Relaxed crystal structures

Ti3Co4Al8 (Fm-3m), relaxed in r2SCAN:
{"group": "Fm-3m", "cell": {"a": 11.721}, "sites": [["Ti", "24e", 0.2047, 0, 0], ["Co", "4a", 0, 0, 0], ["Co", "4b", 0.5, 0.5, 0.5], ["Co", "24d", 0, 0.25, 0.25], ["Al", "32f", 0.1607, 0.1607, 0.1607], ["Al", "32f", 0.3804, 0.3804, 0.3804]]}

CoNi3Al4 (Im-3m), relaxed in r2SCAN:
{"group": "Im-3m", "cell": {"a": 5.726}, "sites": [["Co", "2a", 0, 0, 0], ["Ni", "6b", 0, 0.5, 0.5], ["Al", "8c", 0.25, 0.25, 0.25]]}

Mg3Co4Al8 (Fm-3m), relaxed in r2SCAN:
{"group": "Fm-3m", "cell": {"a": 11.923}, "sites": [["Mg", "24e", 0.2156, 0, 0], ["Co", "4a", 0, 0, 0], ["Co", "4b", 0.5, 0.5, 0.5], ["Co", "24d", 0, 0.25, 0.25], ["Al", "32f", 0.1606, 0.1606, 0.1606], ["Al", "32f", 0.3799, 0.3799, 0.3799]]}

Sc3Co4Al8 (Fm-3m), relaxed in r2SCAN:
{"group": "Fm-3m", "cell": {"a": 12.032}, "sites": [["Sc", "24e", 0.2083, 0, 0], ["Co", "4a", 0, 0, 0], ["Co", "4b", 0.5, 0.5, 0.5], ["Co", "24d", 0, 0.25, 0.25], ["Al", "32f", 0.1651, 0.1651, 0.1651], ["Al", "32f", 0.3804, 0.3804, 0.3804]]}

Zr3Co4Al8 (Fm-3m), relaxed in r2SCAN:
{"group": "Fm-3m", "cell": {"a": 12.048}, "sites": [["Zr", "24e", 0.2059, 0, 0], ["Co", "4a", 0, 0, 0], ["Co", "4b", 0.5, 0.5, 0.5], ["Co", "24d", 0, 0.25, 0.25], ["Al", "32f", 0.1662, 0.1662, 0.1662], ["Al", "32f", 0.3803, 0.3803, 0.3803]]}

Zr12Co15Al32 (P4/mmm), relaxed in r2SCAN:
{"group": "P4/mmm", "cell": {"a": 8.507, "c": 12.034}, "sites": [["Zr", "2g", 0, 0, 0.2082], ["Zr", "4j", 0.2075, 0.2075, 0], ["Zr", "2h", 0.5, 0.5, 0.3025], ["Zr", "4k", 0.3012, 0.3012, 0.5], ["Co", "1a", 0, 0, 0], ["Co", "1b", 0, 0, 0.5], ["Co", "1c", 0.5, 0.5, 0], ["Co", "2f", 0, 0.5, 0], ["Co", "2e", 0, 0.5, 0.5], ["Co", "8r", 0.2504, 0.2504, 0.2512], ["Al", "8s", 0.3314, 0, 0.1661], ["Al", "8t", 0.1663, 0.5, 0.3337], ["Al", "8s", 0.2392, 0, 0.3828], ["Al", "8t", 0.2629, 0.5, 0.1212]]}

Zr12Co15Al32 (P4/mmm), relaxed in PBEsol:
{"group": "P4/mmm", "cell": {"a": 8.473, "c": 11.943}, "sites": [["Zr", "2g", 0, 0, 0.2077], ["Zr", "4j", 0.207, 0.207, 0], ["Zr", "2h", 0.5, 0.5, 0.3156], ["Zr", "4k", 0.3037, 0.3037, 0.5], ["Co", "1a", 0, 0, 0], ["Co", "1b", 0, 0, 0.5], ["Co", "1c", 0.5, 0.5, 0], ["Co", "2f", 0, 0.5, 0], ["Co", "2e", 0, 0.5, 0.5], ["Co", "8r", 0.2485, 0.2485, 0.2498], ["Al", "8s", 0.3297, 0, 0.1648], ["Al", "8t", 0.1691, 0.5, 0.3359], ["Al", "8s", 0.2398, 0, 0.3838], ["Al", "8t", 0.2653, 0.5, 0.1231]]}

Hf12Co15Al32 (P4/mmm), relaxed in r2SCAN:
{"group": "P4/mmm", "cell": {"a": 8.445, "c": 11.954}, "sites": [["Hf", "2g", 0, 0, 0.2066], ["Hf", "4j", 0.206, 0.206, 0], ["Hf", "2h", 0.5, 0.5, 0.3078], ["Hf", "4k", 0.3061, 0.3061, 0.5], ["Co", "1a", 0, 0, 0], ["Co", "1b", 0, 0, 0.5], ["Co", "1c", 0.5, 0.5, 0], ["Co", "2f", 0, 0.5, 0], ["Co", "2e", 0, 0.5, 0.5], ["Co", "8r", 0.2493, 0.2493, 0.2498], ["Al", "8s", 0.3311, 0, 0.1658], ["Al", "8t", 0.1679, 0.5, 0.3343], ["Al", "8s", 0.2391, 0, 0.383], ["Al", "8t", 0.2636, 0.5, 0.1215]]}

Zr12Co15Al32 (R-3m), relaxed in r2SCAN:
{"group": "R-3m", "cell": {"a": 8.506, "c": 41.673}, "sites": [["Zr", "18h", 0.8619, 0.1381, 0.0346], ["Zr", "18h", 0.8677, 0.1323, 0.5331], ["Co", "3a", 0, 0, 0], ["Co", "6c", 0, 0, 0.2505], ["Co", "18h", 0.1668, 0.8332, 0.0836], ["Co", "9e", 0.5, 0, 0], ["Co", "9d", 0.5, 0, 0.5], ["Al", "6c", 0, 0, 0.0831], ["Al", "18h", 0.2211, 0.7789, 0.0277], ["Al", "6c", 0, 0, 0.5833], ["Al", "18h", 0.2224, 0.7776, 0.5277], ["Al", "6c", 0, 0, 0.31], ["Al", "6c", 0, 0, 0.1909], ["Al", "18h", 0.1595, 0.8405, 0.2694], ["Al", "18h", 0.842, 0.158, 0.2296]]}

Zr12Co15Al32 (R3m), relaxed in r2SCAN:
{"group": "R3m", "cell": {"a": 8.516, "c": 41.712}, "sites": [["Zr", "9b", 0.8604, 0.1396, 0.036], ["Zr", "9b", 0.1445, 0.8555, 0.963], ["Zr", "9b", 0.8681, 0.1319, 0.5318], ["Zr", "9b", 0.1317, 0.8683, 0.4662], ["Co", "3a", 0, 0, 0.0879], ["Co", "3a", 0, 0, 0.2499], ["Co", "3a", 0, 0, 0.7489], ["Co", "9b", 0.1638, 0.8362, 0.0826], ["Co", "9b", 0.8318, 0.1682, 0.9151], ["Co", "9b", 0.4999, 0.5001, -0.0009], ["Co", "9b", 0.5002, 0.4998, 0.4993], ["Al", "3a", 0, 0, -0.002], ["Al", "3a", 0, 0, 0.9171], ["Al", "9b", 0.2187, 0.7813, 0.0264], ["Al", "9b", 0.783, 0.217, 0.9722], ["Al", "3a", 0, 0, 0.5822], ["Al", "3a", 0, 0, 0.4156], ["Al", "9b", 0.2228, 0.7772, 0.5267], ["Al", "9b", 0.7759, 0.2241, 0.4715], ["Al", "3a", 0, 0, 0.3096], ["Al", "3a", 0, 0, 0.689], ["Al", "3a", 0, 0, 0.1904], ["Al", "3a", 0, 0, 0.8083], ["Al", "9b", 0.1613, 0.8387, 0.2681], ["Al", "9b", 0.8407, 0.1593, 0.7297], ["Al", "9b", 0.8422, 0.1578, 0.2282], ["Al", "9b", 0.1589, 0.8411, 0.7703]]}
